Relaxed structures: amorphous Al48Si27Y25 oxynitride with 20% N

A learned potential made each cell by melting and quenching, and DFT then relaxed it at 0 K.

A cell of the glass, with its volume free (Al20N12O49Si11Y10), relaxed in r2SCAN+rVV10:
102
Lattice="10.6798 0 0 0 10.6798 0 0 0 10.6798" pbc="T T T"
O 7.284 1.713 0.125
O 10.464 8.518 0.297
O 1.284 4.337 0.372
Si 6.844 6.066 0.361
O 8.101 9.724 0.538
N 9.813 2.604 0.617
Y 10.314 5.928 0.638
N 1.957 1.407 0.778
O 3.54 5.366 0.954
N 5.965 7.364 1.028
Al 1.616 8.42 1.337
Si 9.406 9.179 1.349
O 4.776 10.193 1.332
Y 3.086 3.269 1.543
O 5.515 2.751 1.554
O 3.442 7.966 1.582
O 7.143 5.072 1.656
Y 6.76 0.444 1.78
Al 4.469 6.56 1.778
O 10.205 10.371 2.143
O 0.84 7.037 2.157
O 8.946 7.898 2.256
Al 1.205 0.68 2.387
Al 10.081 3.017 2.431
Si 3.755 9.429 2.401
N 2.132 9.782 2.616
N 9.584 4.763 2.728
O 1.133 2.622 2.87
Si 7.912 4.89 3.113
Si 5.624 2.786 3.225
Y 6.927 8.065 3.288
O 7.89 10.072 3.408
O 9.145 1.831 3.501
N 4.073 3.244 3.646
O 4.585 6.367 3.573
O 5.734 1.191 3.657
Al 9.563 0.023 3.848
N 7.014 3.569 3.806
Y 10.105 6.792 3.814
N 4.691 9.145 3.789
N 7.81 6.188 4.23
O 0.611 0.591 4.254
Al 4.198 4.831 4.443
Al 4.814 0.088 4.674
O 2.43 4.852 4.655
Al 8.274 2.667 4.811
Al 4.246 7.695 4.845
Y 2.189 2.449 4.915
O 2.291 7.454 4.867
O 3.201 0.522 5.124
O 9.959 9.1 5.068
Y 1.654 9.687 5.353
Si 1.903 6.034 5.598
O 6.167 7.676 5.562
O 9.272 3.804 5.66
O 5.151 5.184 5.849
O 0.268 5.875 5.78
Al 6.767 5.97 5.752
O 7.759 1.497 5.948
O 5.796 10.348 6.078
O 1.051 3.551 6.605
Si 10.371 4.467 6.589
O 4.025 8.304 6.568
Al 9.603 9.447 6.786
O 10.61 0.242 6.93
Si 6.987 0.508 6.886
Al 5.707 8.746 6.887
O 2.691 5.955 6.979
N 3.735 2.56 7.214
O 7.93 9.887 7.253
O 7.132 5.605 7.436
O 1.657 8.624 7.66
Al 2.947 7.498 7.751
Al 2.172 3.159 7.967
O 9.869 4.884 8.045
O 6.105 1.119 8.078
Y 4.771 4.731 8.102
O 9.825 8.378 8.174
Si 10.663 0.898 8.424
Si 4.539 1.634 8.396
O 5.989 8.638 8.588
Al 8.26 5.155 8.7
O 9.143 1.335 8.878
N 1.126 2.03 8.898
O 2.803 4.393 9.007
O 3.748 0.341 9.101
O 3.747 6.888 9.205
Al 0.713 8.522 9.233
Y 8.035 8.524 9.346
O 0.492 10.366 9.384
O 7.87 3.585 9.488
O 4.919 2.753 9.554
O 1.164 6.799 9.877
Al 2.14 0.314 9.987
Si 8.668 2.279 10.139
N 8.255 6.381 10.113
O 5.908 4.999 10.166
Al 2.479 5.637 10.167
Y 4.506 8.776 10.219
O 2.271 9.184 10.429
Al 0.815 2.654 10.615
Al 6.244 3.237 10.593

A cell of the glass, with its volume free (Al18N12O46Si11Y10), relaxed in r2SCAN+rVV10:
97
Lattice="10.5973 0 0 0 10.5973 0 0 0 10.5973" pbc="T T T"
O 9.163 4.339 0.047
O 2.418 10.287 0.21
Si 10.457 3.402 0.299
Y 10.498 0.137 0.385
N 2.06 6.664 0.425
O 4.488 8.45 0.35
Y 6.483 9.495 0.44
O 5.9 0.923 0.539
Y 7.576 2.372 0.642
O 1.24 4.183 0.838
Al 3.82 6.936 0.911
O 7.159 5.989 0.999
Y 3.984 1.974 1.053
N 10.063 2.147 1.382
O 8.661 9.656 1.374
O 5.868 3.822 1.621
Al 0.855 6.997 1.745
N 9.504 6.972 1.711
Al 2.211 9.909 1.96
N 0.642 8.927 2.073
Si 8.259 5.92 2.264
Si 9.532 8.613 2.299
O 2.211 1.004 2.478
O 3.342 3.683 2.525
Al 1.788 4.494 2.497
O 4.275 6.384 2.496
O 8.692 4.363 2.609
Al 4.754 4.721 2.629
O 3.445 9.169 2.886
O 7.837 1.851 2.965
O 5.625 0.213 3.092
Al 9.58 2.768 3.163
N 1.381 6.083 3.302
O 0.873 3.462 3.665
O 7.583 6.379 3.691
Si 6.705 1.145 3.931
Al 1.515 1.733 3.893
Si 4.609 9.725 3.852
N 9.241 8.786 3.986
O 5.484 8.406 4.152
O 5.182 4.853 4.349
Y 7.277 4.196 4.387
Al 9.239 10.528 4.394
N 10.469 1.186 4.494
Y 0.618 7.746 4.609
O 5.969 2.338 4.706
Y 4.026 6.748 4.813
O 7.577 0.125 4.868
O 9.168 3.365 4.906
Al 1.055 4.802 5.014
O 4.087 10.42 5.165
O 2.555 1.983 5.264
Y 7.268 8.209 5.258
O 2.713 5.024 5.505
O 10.366 5.902 5.52
Y 4.172 3.401 5.646
O 2.543 8.144 5.688
Al 10.097 2.346 5.954
Al 3.227 0.757 6.32
O 7.466 5.061 6.468
O 0.66 3.583 6.667
Al 9.085 5.738 6.673
N 5.615 6.978 6.817
O 0.402 8.513 6.775
O 6.19 9.6 6.818
O 8.686 7.435 7.054
Si 2.036 8.815 7.1
O 2.071 10.424 7.15
O 9.241 1.827 7.319
N 4.544 1.547 7.362
O 5.102 4.269 7.467
Si 6.172 5.526 7.466
Si 5.609 0.278 7.683
O 9.028 9.899 7.69
Si 9.746 8.455 7.85
O 9.715 5.097 8.15
Al 5.925 8.307 8.058
Si 8.542 0.753 8.245
Si 0.46 4.172 8.21
O 6.946 0.959 8.264
N 2.599 8.176 8.532
Al 4.829 2.931 8.714
O 1.6 5.256 8.775
O 4.923 9.82 8.843
O 6.724 5.67 8.998
O 0.355 2.997 9.342
N 10.31 7.899 9.316
Al 1.395 7.096 9.364
O 7.119 8.303 9.367
O 6.263 3.3 9.733
Al 3.432 9.264 9.738
O 8.862 0.88 9.825
N 3.438 3.056 9.887
Y 8.623 6.449 9.887
Al 2.71 4.708 10.2
O 4.367 5.55 10.522
Al 6.023 4.88 10.571

A cell of the glass, with its volume free (Al20N12O49Si11Y10), relaxed in r2SCAN+rVV10:
102
Lattice="10.7225 0 0 0 10.7225 0 0 0 10.7225" pbc="T T T"
O 7.227 4.782 0.04
O 0.597 1.927 0.205
O 8.49 8.497 0.165
Si 0.098 0.35 0.266
O 3.842 0.395 0.326
Al 3.304 3.883 0.471
Y 5.828 1.471 0.564
Y 9.135 3.39 0.552
O 5.757 7.106 0.551
O 1.363 10.133 0.685
O 6.558 10.091 0.722
O 5.006 3.697 0.869
Al 2.486 6.715 0.951
O 9.425 5.55 1.265
Si 6.417 4.374 1.364
O 9.736 0.199 1.527
Al 9.036 9.148 1.703
O 2.524 3.112 1.8
O 1.196 6.026 1.921
N 7.253 3.053 2.042
O 3.71 6.386 2.131
Si 5.219 6.912 2.088
Si 10.38 6.396 2.248
O 10.185 7.979 2.246
Y 2.939 0.838 2.368
Si 6.274 9.812 2.369
O 6.066 5.528 2.535
N 5.446 0.536 2.691
O 9.805 3.023 2.719
N 5.288 8.43 2.829
N 7.807 9.478 3.011
Al 10.074 1.014 3.227
Y 1.164 3.813 3.326
O 1.056 1.322 3.407
Si 8.25 3.121 3.418
O 2.899 9.609 3.664
O 10.277 5.736 3.791
O 10.01 10.169 4.147
O 8.62 1.656 4.181
O 3.828 1.977 4.243
Si 4.24 8.804 4.167
Al 5.173 0.821 4.455
O 7.615 4.086 4.51
Si 8.597 9.341 4.517
Y 5.361 3.896 4.588
O 2.835 4.194 4.764
O 1.071 7.488 4.973
Si 10.306 6.8 5.103
O 3.977 7.536 5.104
O 5.06 9.889 5.138
N 8.962 7.833 5.174
Y 1.161 9.734 5.163
Al 2.573 2.42 5.501
N 6.142 1.862 5.613
O 0.792 2.939 5.598
O 7.878 10.282 5.708
Al 7.885 1.381 5.784
Y 2.666 6.104 5.903
O 2.466 0.583 5.955
O 4.903 4.789 6.511
N 10.159 6.054 6.63
O 6.578 7.258 6.567
O 10.704 0.499 6.799
Al 10.506 2.215 6.843
Al 8.344 6.81 6.76
Y 6.293 9.351 7.031
O 3.668 2.413 7.091
Al 5.446 1.857 7.255
N 8.642 2.198 7.308
Al 5.879 5.921 7.446
Al 3.214 0.624 7.49
O 0.563 9.054 7.47
O 4.885 0.262 7.79
O 7.487 5.283 7.834
O 1.795 6.995 7.765
O 2.623 4.769 7.874
Al 10.694 7.498 7.972
Al 4.106 3.886 8.151
Y 0.412 4.817 8.24
O 8.818 7.782 8.175
Si 0.463 10.483 8.182
O 0.724 2.637 8.282
O 5.845 3.115 8.42
Al 7.746 3.581 8.506
O 7.438 10.446 8.661
N 2.06 0.207 8.844
Al 8.613 0.99 8.799
N 4.701 6.166 8.833
Al 2.849 6.289 8.958
O 5.879 8.533 9.202
O 9.295 4.222 9.284
N 10.106 0.071 9.464
Al 1.752 1.997 9.522
O 0.021 6.571 9.514
O 3.249 2.942 9.677
Si 4.881 7.462 9.928
O 7.832 2.103 9.953
Y 8.621 6.414 9.989
Al 7.245 9.34 10.005
N 3.241 7.993 10.345
Al 2.794 9.877 10.346
O 2.589 5.368 10.518

A cell of the glass, with its volume free (Al20N12O49Si11Y10), relaxed in r2SCAN+rVV10:
102
Lattice="10.6879 0 0 0 10.6879 0 0 0 10.6879" pbc="T T T"
N 0.37 3.311 0.026
O 8.588 8.031 0.095
Al 7.544 1.768 0.211
N 3.679 4.038 0.215
Si 9.49 3.95 0.433
O 3.172 7.936 0.358
O 6.245 7.208 0.784
Y 10.577 1.105 0.938
O 1.715 5.743 0.938
Al 1.878 3.974 0.978
O 5.966 1.618 1.052
O 0.567 7.99 1.123
Y 5.019 9.404 1.093
N 8.671 2.726 1.306
Si 2.003 7.257 1.322
O 2.005 1.381 1.394
O 9.642 5.259 1.52
Al 4.787 4.267 1.686
O 6.6 4.503 1.935
Y 9.381 7.576 2.137
Al 6.374 6.233 2.245
O 6.907 10.105 2.466
O 3.936 10.667 2.494
Si 2.397 0.474 2.666
O 4.657 5.878 2.677
N 1.374 3.781 2.832
O 2.549 7.424 2.842
Al 7.924 3.461 2.897
O 1.366 9.956 2.93
O 4.376 3.202 3.001
Al 10.623 4.87 2.96
O 5.066 8.291 3.231
O 10.07 1.019 3.257
Y 5.496 1.295 3.254
O 7.422 7.169 3.301
O 9.361 9.357 3.368
Al 8.329 0.17 3.518
Si 3.959 7.117 3.563
O 9.563 3.668 3.732
Al 6.71 8.78 3.662
O 7.585 1.83 3.811
Al 2.834 3.261 3.815
O 10.447 6.394 3.811
Al 0.38 2.427 3.862
N 2.228 1.5 4.057
Al 0.148 9.978 4.194
O 7.305 4.413 4.555
O 7.341 9.85 4.918
O 3.771 6.9 5.113
O 4.523 1.703 5.307
Si 10.488 7.002 5.34
O 0.513 8.469 5.257
O 3.34 9.963 5.275
Si 3.133 0.854 5.419
O 2.99 4.092 5.358
O 10.52 0.28 5.68
N 0.394 2.917 5.682
Al 7.703 5.713 5.682
Y 8.704 2.908 5.784
O 8.861 7.135 5.761
Y 5.062 3.836 6.129
Al 1.508 4.273 6.268
N 0.772 6.031 6.349
Y 2.617 8.288 6.293
O 6.119 6.009 6.446
Si 0.57 1.451 6.569
O 2.182 1.126 6.723
O 6.742 2.558 6.696
Y 7.876 9.023 6.867
O 8.504 4.757 6.954
O 5.664 8.482 7.349
O 7.951 0.501 7.582
Si 5.703 6.866 7.809
Si 6.686 1.482 7.878
O 5.331 0.616 7.96
N 10.503 1.744 8.054
Si 0.796 5.889 8.068
O 9.566 9.376 8.143
O 4.518 3.563 8.166
N 1.701 4.42 8.227
N 3.126 9.256 8.339
Al 8.468 5.455 8.573
N 4.25 6.408 8.557
Al 4.91 9.729 8.582
Al 9.43 0.392 8.66
O 10.039 6.24 8.721
N 7.184 6.812 8.746
O 1.57 7.151 8.77
Al 1.015 2.795 9.047
Al 3.567 4.722 9.06
O 2.408 1.732 9.306
O 6.808 2.183 9.333
Al 3.166 7.691 9.274
Al 2.404 10.648 9.435
Y 10.541 8.333 9.709
O 6.207 9.112 9.821
Y 4.534 2.056 9.949
O 8.554 4.385 9.893
O 0.773 10.304 10.042
Si 7.101 7.755 10.17
O 4.07 10.579 10.228
O 8.792 0.586 10.309

A cell of the glass, with its volume free (Al19N12O49Si11Y11), relaxed in r2SCAN+rVV10:
102
Lattice="10.6901 0 0 0 10.6901 0 0 0 10.6901" pbc="T T T"
Si 8.673 6.116 0.064
Y 5.374 7.018 0.183
O 1.278 7.642 0.568
Al 2.4 9.09 0.629
O 0.343 1.533 0.817
O 0.407 4.181 0.821
N 6.577 10.051 0.867
Si 0.115 10.651 1.174
Y 2.037 5.572 1.335
O 3.948 8.749 1.426
O 5.875 3.19 1.505
O 4.454 5.485 1.545
O 8.949 6.037 1.644
Al 10.543 2.863 1.828
O 3.154 3.24 1.835
O 9.315 10.507 1.792
Y 7.331 1.351 1.909
Si 5.289 9.568 1.909
Y 8.255 8.547 1.977
N 1.527 10.107 1.986
Si 4.581 3.926 2.169
O 8.846 3.182 2.313
O 6.055 8.096 2.398
O 4.859 0.238 2.685
Al 8.582 4.861 2.847
Y 2.698 1.373 2.997
O 0.694 2.713 3.378
O 2.33 6.4 3.444
O 7.719 10.365 3.644
O 7.143 5.387 3.688
O 4.638 4.239 3.763
Y 5.068 6.488 3.798
Y 1.725 8.72 3.825
N 9.345 8.137 3.938
O 9.907 5.229 4.053
Si 9.015 9.657 4.55
O 10.388 10.494 4.577
Al 0.035 3.684 4.698
O 3.719 8.246 4.701
O 3.656 2.14 4.919
Al 10.017 6.813 4.966
O 2.347 10.67 4.96
Al 6.823 0.095 5.115
Al 2.274 6.032 5.228
O 6.965 1.798 5.297
O 6.234 7.913 5.271
O 5.137 10.316 5.354
Al 4.098 3.769 5.489
O 1.425 4.434 5.545
O 9.279 3.395 5.695
Y 7.684 4.898 5.694
N 0.969 7.327 5.674
Si 4.895 8.701 5.696
Al 0.8 0.322 5.805
N 3.982 5.713 5.919
Al 3.779 0.724 5.951
O 8.132 9.843 5.964
N 5.746 3.901 6.414
O 9.119 6.381 6.506
N 0.54 1.866 6.633
Si 6.449 2.409 6.724
Al 1.479 3.341 7.073
O 0.733 9.765 7.087
O 5.278 1.373 7.162
O 3.208 3.426 7.195
Si 5.156 5.375 7.182
O 6.596 6.174 7.241
Si 1.003 8.145 7.189
Al 9.619 2.641 7.275
O 4.904 8.707 7.317
Y 7.324 8.253 7.42
O 3.162 0.283 7.626
O 2.538 7.903 7.752
N 7.671 2.606 7.902
O 10.677 4.232 7.858
Al 10.031 5.924 7.98
N 10.68 7.543 8.394
Al 4.4 1.108 8.647
Al 3.652 9.217 8.616
N 4.602 5.293 8.801
Al 3.094 6.51 8.846
N 7.659 10.472 8.809
Y 1.025 0.655 8.854
O 9.742 1.691 8.864
Al 3.265 3.852 8.982
Si 8.151 1.349 9.053
O 1.66 2.798 9.073
O 4.988 10.345 9.416
O 6.545 8.242 9.51
O 4.418 2.576 9.57
Al 0.61 4.166 9.723
N 2.094 5.25 9.656
O 9.573 5.31 9.657
O 3.761 7.805 9.806
O 2.483 9.982 9.81
Si 6.529 9.855 9.868
Y 6.306 3.673 9.958
Al 10.675 8.16 10.1
O 10.663 9.903 10.374
O 7.63 1.975 10.496
O 7.142 5.647 10.531
O 9.017 7.715 10.614

A cell of the glass, with its volume free (Al20N12O49Si11Y10), relaxed in r2SCAN+rVV10:
102
Lattice="10.7982 0 0 0 10.7982 0 0 0 10.7982" pbc="T T T"
O 1.53 5.988 0.077
O 3.146 1.273 0.278
O 8.592 9.633 0.52
O 7.346 6.279 0.622
Al 5.792 7.115 0.581
O 5.981 0.032 0.668
O 4.549 5.856 0.679
Al 6.41 1.99 0.833
Si 8.892 5.717 0.868
Si 8.883 2.539 1.069
O 10.211 1.621 1.272
N 2.609 7.774 1.328
O 3.122 3.959 1.369
N 9.075 4.157 1.51
Al 2.714 5.88 1.467
O 1.289 0.106 1.732
O 5.48 8.345 1.699
Y 0.177 8.732 1.723
Al 2.933 0.695 1.969
O 9.692 6.722 2.038
Si 5.524 9.899 2.046
Al 8.207 10.674 2.022
O 7.827 1.68 2.105
O 5.406 2.769 2.169
Si 3.911 3.254 2.671
N 4.003 10.225 2.696
Al 0.04 0.829 2.859
Al 3.058 8.608 2.867
O 9.685 10.271 2.861
O 1.79 5.546 3.003
Y 10.568 4.534 3.198
N 6.766 10.307 3.167
N 3.099 1.963 3.379
O 7.519 7.833 3.403
O 0.321 2.491 3.524
O 1.449 8.771 3.528
O 4.226 4.594 3.587
Al 9.014 7.106 3.789
O 3.656 7.35 4.111
Y 6.421 4.559 4.225
N 8.577 5.42 4.24
Al 3.001 5.688 4.25
Si 6.982 9.029 4.312
O 0.803 0.272 4.534
Y 4.924 0.699 4.637
Al 1.616 1.87 4.596
O 5.396 8.996 4.83
O 10.173 7.887 4.879
Al 0.578 9.307 4.974
O 5.711 2.715 5.137
Si 4.774 7.584 5.344
O 5.634 6.234 5.369
O 10.579 4.533 5.566
Si 8.997 4.938 5.769
O 7.685 8.857 5.763
O 2.605 5.388 5.881
O 7.092 0.621 6.027
O 8.013 3.672 6.052
N 1.771 2.658 6.21
O 3.438 0.45 6.251
Al 6.957 2.314 6.282
Al 1.276 4.378 6.503
O 1.345 8.748 6.502
O 4.162 7.873 6.799
O 9.804 10.127 6.769
Al 8.036 10.174 6.821
O 8.901 5.881 7.126
Si 2.587 1.583 7.208
Y 10.543 7.513 7.285
Al 10.584 0.5 7.796
Y 3.575 5.949 7.836
Y 2.953 9.523 7.775
O 9.417 1.888 7.926
O 6.65 2.366 8.027
N 0.856 5.35 8.015
N 1.56 0.615 8.202
O 3.679 2.26 8.187
O 5.503 5.019 8.373
Y 9.71 4.029 8.713
N 7.564 10.388 8.773
Al 7.997 1.415 8.908
O 9.077 8.245 8.897
Si 6.233 3.677 8.967
Y 7.587 6.562 8.989
O 4.584 10.601 9.14
O 7.649 4.399 9.242
O 2.858 7.662 9.181
O 3.148 4.547 9.476
O 10.115 10.725 9.483
Al 4.184 1.478 9.642
Al 1.446 4.736 9.629
Si 8.899 9.665 9.7
Al 6.026 9.855 9.759
O 6.065 8.068 9.86
O 0.531 3.292 9.996
O 9.506 5.855 10.164
N 5.359 2.895 10.261
O 0.717 8.594 10.4
Y 0.951 1.196 10.47
N 7.98 2.122 10.521
Si 1.99 7.622 10.562
Al 4.224 4.245 10.776
